Relaxed point defects in ZrTi2C3 (P-3m1)

Each is one defect in a periodic cell, named by the atoms that it adds and removes. Nearby atoms may have rearranged, and its site needn't be the most stable one. Unless it was free, the lattice is the bulk crystal's, which may come from another functional.

One interstitial He atom (C27HeTi18Zr9), relaxed in r2SCAN with the lattice free:
55
Lattice="4.7545 2.745 -7.7404 0 5.49 7.7404 4.7545 -2.745 7.7404" pbc="T T T"
Ti 3.174 1.829 -5.113
Ti 6.341 1.828 -5.128
Ti 4.757 4.572 -5.128
C 4.759 2.744 -3.895
C 3.172 1.828 -1.399
C 6.341 1.78 -1.447
C 4.715 4.596 -1.447
He 6.341 3.657 -0.497
Zr 4.712 2.717 -0.001
Zr 3.172 5.487 -0.011
C 1.586 0.912 1.384
C 4.749 0.914 1.389
C 7.932 0.914 1.389
C 3.169 3.651 1.389
C 4.76 6.408 1.389
C 6.341 3.657 1.548
Ti 4.753 -0.916 2.628
Ti 3.17 1.827 2.613
Ti 6.341 1.848 2.634
Ti 1.586 4.569 2.628
Ti 4.774 4.562 2.634
Ti 7.908 4.562 2.634
C 3.168 -0.001 3.845
C 1.586 2.739 3.845
C 6.341 -0.011 3.863
C 4.755 2.742 3.87
C 7.927 2.742 3.87
C 3.164 5.492 3.863
C 6.341 5.489 3.87
Ti 1.586 0.912 4.998
Ti 4.759 0.929 5.091
Ti 7.922 0.929 5.091
Ti 3.187 3.652 5.091
Ti 6.341 3.657 5.109
Ti 4.769 6.391 5.091
C 4.756 -0.917 6.341
C 6.341 1.832 6.324
C 3.213 1.851 6.293
C 1.586 4.572 6.341
C 4.76 4.57 6.324
C 7.922 4.57 6.324
Zr 3.215 -0.028 7.74
Zr 6.341 -0.003 7.725
Zr 4.755 2.742 7.729
Zr 1.586 2.793 7.74
Zr 3.171 5.488 7.725
Zr 6.341 5.489 7.729
C 4.758 0.906 9.129
C 3.167 3.663 9.129
C 6.341 3.657 9.133
C 4.764 2.747 11.604
Ti 4.74 0.907 12.832
Ti 3.158 3.646 12.832
Ti 6.341 3.657 12.831
Zr 4.756 2.743 15.466

Cu in place of one Zr atom (C27CuTi18Zr8), relaxed in r2SCAN:
54
Lattice="4.7429 -2.7383 -7.7103 0 5.4766 -7.7103 4.7429 2.7383 7.7103" pbc="T T T"
C 4.743 2.738 -11.56
Ti 4.743 0.907 -10.33
Ti 3.157 3.654 -10.33
Ti 6.329 3.654 -10.33
C 4.743 -0.931 -9.132
C 3.161 1.825 -9.104
C 6.325 1.825 -9.104
C 1.565 4.573 -9.132
C 4.743 4.565 -9.104
C 7.921 4.573 -9.132
Zr 3.182 -0.035 -7.71
Zr 4.743 2.738 -7.709
Zr 1.561 2.773 -7.71
C 4.743 0.893 -6.318
C 3.145 3.661 -6.318
C 6.341 3.661 -6.318
Ti 4.743 -0.929 -5.101
Ti 3.155 1.822 -5.081
Ti 6.331 1.822 -5.081
Ti 1.567 4.572 -5.101
Ti 4.743 4.572 -5.081
Ti 7.919 4.572 -5.101
C 3.161 -0.001 -3.855
C 6.324 -0.001 -3.855
C 1.58 2.738 -3.855
C 4.743 2.738 -3.855
C 7.906 2.738 -3.855
C 3.161 5.478 -3.855
C 6.324 5.478 -3.855
Ti 1.567 0.904 -2.609
Ti 4.743 0.905 -2.629
Ti 7.919 0.904 -2.609
Ti 3.155 3.655 -2.629
Ti 6.331 3.655 -2.629
Ti 4.743 6.406 -2.609
C 3.145 1.816 -1.392
C 6.341 1.816 -1.392
C 4.743 4.583 -1.392
Cu 0 0 0
Zr 3.122 0 0
Zr 6.364 0 0
Zr 1.561 2.704 0
Zr 4.743 2.738 -0.002
Zr 3.182 5.511 0
C 1.565 0.903 1.422
C 4.743 0.911 1.394
C 7.921 0.903 1.422
C 3.161 3.652 1.394
C 6.325 3.652 1.394
C 4.743 6.408 1.422
Ti 3.157 1.823 2.619
Ti 6.329 1.823 2.619
Ti 4.743 4.569 2.619
C 4.743 2.738 3.85

Cu in place of one Ti atom (C27CuTi17Zr9), relaxed in r2SCAN:
54
Lattice="4.7429 -2.7383 -7.7103 0 5.4766 -7.7103 4.7429 2.7383 7.7103" pbc="T T T"
Zr 4.743 2.736 -15.388
C 4.743 2.72 -11.559
Ti 3.172 3.657 -10.378
Ti 6.314 3.657 -10.378
Ti 4.743 0.912 -10.325
C 4.743 -0.913 -9.106
C 3.164 1.818 -9.105
C 6.322 1.818 -9.105
C 1.575 4.57 -9.105
C 4.743 4.564 -9.113
C 7.91 4.57 -9.105
Zr 3.16 0.001 -7.678
Zr 6.326 0.001 -7.678
Zr 4.743 2.737 -7.718
C 4.743 0.945 -6.315
C 3.165 3.653 -6.313
C 6.32 3.653 -6.313
Cu 4.743 -0.913 -5.108
Ti 3.157 1.834 -5.084
Ti 6.329 1.834 -5.084
Ti 1.586 4.555 -5.084
Ti 4.743 4.564 -5.09
Ti 7.9 4.555 -5.084
C 1.577 2.736 -3.851
C 4.743 2.726 -3.857
C 7.908 2.736 -3.851
C 3.151 5.483 -3.857
C 6.335 5.483 -3.857
C 3.146 0.009 -3.849
C 6.339 0.009 -3.849
Ti 4.743 0.901 -2.668
Ti 1.58 0.913 -2.615
Ti 7.905 0.913 -2.615
Ti 3.158 3.649 -2.621
Ti 6.328 3.649 -2.621
Ti 4.743 6.394 -2.621
C 3.154 1.827 -1.395
C 6.332 1.827 -1.395
C 4.743 4.564 -1.399
Zr 3.161 0 -0.008
Zr 6.325 0 -0.008
Zr 4.743 2.738 -0.007
Zr 3.161 5.477 -0.007
Zr 6.325 5.477 -0.007
C 1.609 0.896 1.395
C 4.743 0.909 1.398
C 7.876 0.896 1.395
C 3.155 3.647 1.402
C 6.33 3.647 1.402
C 4.743 6.397 1.402
Ti 3.172 1.825 2.627
Ti 6.314 1.825 2.627
Ti 4.743 4.564 2.638
C 4.743 2.742 3.859

Cu in place of one C atom (C26CuTi18Zr9), relaxed in r2SCAN:
54
Lattice="4.7429 -2.7383 -7.7103 0 5.4766 -7.7103 4.7429 2.7383 7.7103" pbc="T T T"
Zr 4.743 2.738 -15.333
Cu 4.743 2.738 -11.565
Ti 4.743 0.723 -10.254
Ti 2.998 3.746 -10.254
Ti 6.488 3.746 -10.254
C 4.743 -0.921 -9.103
C 3.162 1.826 -9.125
C 6.324 1.826 -9.125
C 1.574 4.568 -9.103
C 4.743 4.564 -9.125
C 7.912 4.568 -9.103
Zr 4.743 2.738 -7.798
C 4.743 0.921 -6.318
C 3.169 3.647 -6.318
C 6.317 3.647 -6.318
Ti 4.743 -0.723 -5.166
Ti 1.745 4.469 -5.166
Ti 7.741 4.469 -5.166
Ti 3.164 1.827 -5.087
Ti 6.321 1.827 -5.087
Ti 4.743 4.561 -5.087
C 3.154 0.013 -3.855
C 6.331 0.013 -3.855
C 1.588 2.725 -3.855
C 7.897 2.725 -3.855
C 3.177 5.477 -3.855
C 6.309 5.477 -3.855
C 4.743 2.738 -3.849
Ti 1.579 0.911 -2.623
Ti 4.743 0.922 -2.628
Ti 7.907 0.911 -2.623
Ti 3.17 3.647 -2.628
Ti 6.316 3.647 -2.628
Ti 4.743 6.392 -2.623
C 3.16 1.825 -1.391
C 6.325 1.825 -1.391
C 4.743 4.566 -1.391
Zr 3.174 0.021 0
Zr 6.312 0.021 0
Zr 1.605 2.738 0
Zr 4.743 2.738 0
Zr 7.881 2.738 0
Zr 3.174 5.456 0
Zr 6.312 5.456 0
C 1.581 0.913 1.414
C 4.743 0.911 1.391
C 7.905 0.913 1.414
C 3.16 3.652 1.391
C 6.325 3.652 1.391
C 4.743 6.39 1.414
Ti 3.17 1.83 2.628
Ti 6.316 1.83 2.628
Ti 4.743 4.555 2.628
C 4.743 2.738 3.849
